Relaxed structures: Fd-3m Ca2Ta2O7(100) on Cmc21 Ca3Ti2O7(100)

1 cell of Ca2Ta2O7(100) on 2 of Ca3Ti2O7(100), with [01-1] along [011]; the film is strained by +4.4% and +3.7% in the plane and −2.8% along its normal. The learned potential PET-MAD placed the film on the substrate, for up to three pairs of terminations. DFT then relaxed up to 6 Å on each side of the interface, with the rest of the substrate held and the rest of the film rigid, and the same atoms of each slab alone.

The interface (38 Ca, 105 O, 14 Ta and 16 Ti atoms), relaxed in r2SCAN+rVV10:
173
Lattice="5.3996 5.4357 0 -5.3996 5.4357 0 0 0 51.2" pbc="T T F"
O 1.698 2.784 6.871
O -1.695 5.501 6.872
O 3.705 5.501 6.872
O 1.698 8.219 6.871
Ca -1.449 3.181 7.083
Ca -3.943 5.895 7.083
Ca 1.457 5.895 7.083
Ca -1.449 8.617 7.083
O -0.248 1.801 8.494
O 0.252 4.52 8.495
O -0.248 7.237 8.494
O 0.252 9.956 8.495
Ti 1.35 2.978 8.726
Ti -1.346 5.697 8.727
Ti 4.054 5.697 8.727
Ti 1.35 8.413 8.726
O -2.453 4.013 9.029
O 2.946 4.013 9.029
O -2.944 6.73 9.028
O 2.455 6.73 9.028
Ca -1.359 2.73 10.691
O 0.969 3.008 10.675
Ca -4.036 5.445 10.69
Ca 1.363 5.445 10.69
O -0.968 5.726 10.675
O 4.432 5.726 10.675
Ca -1.359 8.165 10.691
O 0.969 8.444 10.675
O -2.491 4.061 12.299
O 2.909 4.061 12.299
O -2.909 6.779 12.299
O 2.491 6.779 12.299
Ti 1.348 2.946 12.594
Ti -1.348 5.663 12.594
Ti 4.052 5.664 12.594
Ti 1.348 8.381 12.594
O -0.211 1.768 12.832
O 0.211 4.486 12.832
O -0.211 7.203 12.832
O 0.211 9.921 12.832
Ca -1.393 3.125 14.306
Ca -4.006 5.843 14.306
Ca 1.393 5.843 14.306
Ca -1.393 8.561 14.306
O 1.687 2.821 14.5
O -1.687 5.539 14.5
O 3.713 5.539 14.5
O 1.687 8.257 14.5
O -1.013 2.821 16.533
O -4.387 5.539 16.533
O 1.013 5.539 16.533
O -1.013 8.257 16.533
Ca 1.306 3.125 16.727
Ca -1.306 5.843 16.727
Ca 4.093 5.843 16.727
Ca 1.306 8.561 16.727
O -2.489 4.486 18.201
O 2.911 4.486 18.201
O -2.911 7.203 18.201
O 2.489 7.203 18.201
Ti -1.352 2.946 18.439
Ti -4.048 5.664 18.439
Ti 1.352 5.664 18.439
Ti -1.352 8.381 18.439
O -0.209 1.343 18.734
O 0.209 4.061 18.734
O -0.209 6.779 18.734
O 0.209 9.497 18.734
O -3.67 5.71 20.348
O -1.713 8.416 20.345
Ca 1.32 2.688 20.379
O -1.731 3.022 20.386
Ca 4.102 5.415 20.359
Ca -1.362 5.457 20.394
O 1.738 5.758 20.381
Ca 1.333 8.194 20.366
O -0.242 1.325 21.989
O 0.251 9.473 22
O 0.275 4.034 22.066
O -0.22 6.714 22.096
Ti 1.357 5.616 22.201
Ti -1.429 2.926 22.335
Ti -4.082 5.674 22.303
Ti -1.358 8.405 22.312
O 2.986 4.563 22.442
O -2.931 7.24 22.491
O -2.437 4.527 22.57
O 2.418 7.255 22.596
Ca 1.268 2.963 24.072
O -4.372 5.619 24.137
Ca 4.118 5.762 24.066
Ca -1.432 5.972 24.07
O -1.078 8.324 24.145
Ca 1.201 8.684 24.11
O -1.014 2.752 24.202
O 1.225 5.388 24.284
O 1.519 7.547 26.115
Ta 1.162 5.715 26.157
Ca -1.611 3.015 26.333
O -0.67 5.727 26.263
O 1.262 3.587 26.372
O 3.475 5.705 26.37
O -2.891 4.392 27.278
O -0.191 1.861 27.745
Ta 1.109 3.14 28.233
O 1.535 5.46 28.159
Ta 3.601 5.621 28.225
Ca -1.734 5.873 28.32
Ca 1.017 8.619 28.255
O 3.162 3.744 28.506
O 3.077 7.187 29.322
O -0.195 10.549 29.286
O -0.237 3.928 29.387
O -3.534 7.141 29.363
O -0.276 7.201 29.505
O -2.984 4.451 30.068
Ta -1.694 3.143 30.599
Ta -4.4 5.868 30.64
Ca 0.958 5.832 30.668
Ca -1.64 8.421 30.697
O -0.286 1.742 31.3
O 2.419 4.436 31.886
O -0.939 4.463 31.881
O -2.977 6.53 31.881
O 2.414 7.851 31.885
O 0.374 9.904 31.894
O -0.28 7.175 32.471
Ca 3.808 5.765 33.138
Ta 0.991 8.454 33.117
Ca 1.108 3.045 33.165
Ta -1.708 5.738 33.187
O -2.981 4.459 33.83
O -0.282 1.719 34.416
O -0.284 5.133 34.416
O -2.328 7.185 34.407
O 1.759 7.182 34.42
O -0.281 9.248 34.419
O 2.415 4.46 35.002
Ta 1.138 5.736 35.645
Ca -1.681 3.041 35.67
Ca -4.379 5.759 35.692
Ta -1.562 8.456 35.717
O -0.286 7.178 36.359
O -2.981 4.436 36.945
O 2.423 6.53 36.941
O -2.986 7.851 36.944
O -0.939 9.899 36.94
O 0.374 4.468 36.954
O -0.28 1.739 37.53
Ta 1.084 2.962 38.2
Ta 3.707 5.723 38.211
Ca -1.61 5.807 38.244
Ca 1.095 8.462 38.202
O 2.415 4.473 38.823
O -3.645 7.072 39.324
O -0.283 10.436 39.41
O -0.211 7.135 39.48
O -0.208 3.898 39.578
O 3.065 7.051 39.691
O -2.905 4.281 40.073
Ta -1.417 3.007 40.674
Ta -4.351 5.54 40.706
Ca 1.204 5.697 40.708
Ca -1.321 8.54 40.952
O -0.149 1.717 41.327
O -2.865 6.533 41.697
O 2.223 4.062 41.85
O 0.441 9.878 41.967
O -1.453 3.819 42.451
O -0.162 6.572 42.487
Ta -1.699 5.735 42.92
Ca 1.334 2.6 43.009
O -2.487 6.495 44.344

The strained slab of Fd-3m Ca2Ta2O7(100) alone (14 Ca, 49 O and 14 Ta atoms), relaxed in r2SCAN+rVV10:
77
Lattice="5.3996 5.4357 0 -5.3996 5.4357 0 0 0 33.6" pbc="T T F"
O 1.892 4.984 6.757
Ca -1.592 3.012 8.44
Ta 2.037 4.827 8.482
O 2.149 2.883 9.098
O 3.98 4.745 9.101
O 0.248 4.51 9.294
O 2.324 6.616 9.308
O -2.792 4.228 9.525
O -0.366 1.807 10.023
Ta 1.043 3.044 10.606
Ta 3.784 5.819 10.628
Ca -1.579 5.638 10.667
Ca 1.202 8.463 10.684
O 2.359 4.505 11.296
O -3.596 7.133 11.791
O -0.3 7.157 11.816
O -0.247 10.509 11.795
O -0.32 3.863 11.863
O 2.997 7.215 11.868
O -2.993 4.466 12.483
Ta -1.57 3.031 13.139
Ta -4.268 5.741 13.096
Ca 1.05 5.763 13.086
Ca -1.674 8.492 13.064
O -0.287 1.74 13.785
O 2.417 4.434 14.371
O -0.94 4.46 14.366
O -2.978 6.528 14.367
O 2.413 7.849 14.37
O 0.372 9.902 14.38
O -0.281 7.172 14.956
Ca 3.807 5.762 15.623
Ta 0.99 8.451 15.602
Ca 1.107 3.043 15.65
Ta -1.709 5.736 15.672
O -2.982 4.457 16.315
O -0.283 1.717 16.901
O -0.285 5.131 16.901
O -2.329 7.183 16.892
O 1.758 7.18 16.906
O -0.283 9.246 16.904
O 2.414 4.458 17.488
Ta 1.137 5.734 18.131
Ca -1.682 3.038 18.155
Ca -4.38 5.757 18.178
Ta -1.563 8.454 18.202
O -0.287 7.176 18.844
O -2.982 4.434 19.43
O 0.373 4.466 19.439
O 2.422 6.528 19.426
O -2.987 7.849 19.429
O -0.94 9.896 19.426
O -0.281 1.737 20.016
Ta 1.083 2.96 20.685
Ta 3.706 5.721 20.696
Ca -1.611 5.804 20.729
Ca 1.094 8.46 20.687
O 2.414 4.471 21.309
O -3.646 7.069 21.809
O -0.284 10.433 21.896
O -0.212 7.132 21.965
O -0.209 3.895 22.064
O 3.064 7.048 22.177
O -2.907 4.279 22.559
Ta -1.418 3.005 23.16
Ta -4.352 5.538 23.192
Ca 1.203 5.694 23.193
Ca -1.323 8.537 23.438
O -0.15 1.715 23.812
O -2.866 6.531 24.182
O 2.222 4.06 24.336
O 0.44 9.876 24.453
O -1.454 3.817 24.936
O -0.163 6.57 24.972
Ta -1.701 5.733 25.405
Ca 1.333 2.598 25.494
O -2.488 6.493 26.829
